Relaxed structures: P-3m1 SrMg2Bi2(0001) on P-3m1 CaMg2Bi2(0001)

1 cell of SrMg2Bi2(0001) on 1 of CaMg2Bi2(0001), with [1-210] along [11-20]; the film is strained by −1.3% and −1.3% in the plane and +0.9% along its normal. The learned potential PET-MAD placed the film on the substrate, for up to three pairs of terminations. DFT then relaxed up to 6 Å on each side of the interface, with the rest of the substrate held and the rest of the film rigid, and the same atoms of each slab alone.

The interface (12 Bi, 3 Ca, 12 Mg and 3 Sr atoms), relaxed in r2SCAN+rVV10:
30
Lattice="4.7341 0 0 -2.367 4.0998 0 0 0 57.6" pbc="T T F"
Mg 2.366 1.37 6.515
Bi 0.001 2.736 7.134
Ca 0.005 0.002 9.103
Bi 2.367 1.367 10.963
Mg 0 2.733 11.956
Mg 2.367 1.367 13.925
Bi 0 2.733 14.918
Ca 0 0 16.766
Bi 2.367 1.367 18.613
Mg 0 2.733 19.606
Mg 2.367 1.367 21.576
Bi -0.002 2.732 22.57
Ca 2.364 4.091 24.428
Bi 2.361 1.359 26.289
Mg -0.007 2.727 27.287
Mg 2.36 1.354 29.254
Bi -0.008 2.716 30.248
Sr 2.358 4.079 32.283
Bi 2.355 1.345 34.323
Mg -0.012 2.712 35.302
Mg 2.355 1.345 37.283
Bi -0.012 2.712 38.261
Sr 2.355 4.079 40.296
Bi 2.355 1.345 42.332
Mg -0.012 2.712 43.311
Mg 2.355 1.345 45.292
Bi -0.012 2.712 46.27
Sr 2.355 4.083 48.319
Bi 2.354 1.346 50.469
Mg -0.016 2.711 51.085

The strained slab of P-3m1 SrMg2Bi2(0001) alone (6 Bi, 6 Mg and 3 Sr atoms), relaxed in r2SCAN+rVV10:
15
Lattice="4.7341 0 0 -2.367 4.0998 0 0 0 35.84" pbc="T T F"
Mg 2.35 1.351 7.131
Bi -0.014 2.716 7.75
Sr 2.354 4.08 9.9
Bi 2.355 1.345 11.947
Mg -0.012 2.712 12.926
Mg 2.355 1.345 14.907
Bi -0.012 2.712 15.886
Sr 2.355 4.079 17.92
Bi 2.355 1.345 19.956
Mg -0.012 2.712 20.935
Mg 2.355 1.345 22.916
Bi -0.012 2.712 23.894
Sr 2.355 4.083 25.943
Bi 2.354 1.346 28.094
Mg -0.016 2.711 28.709
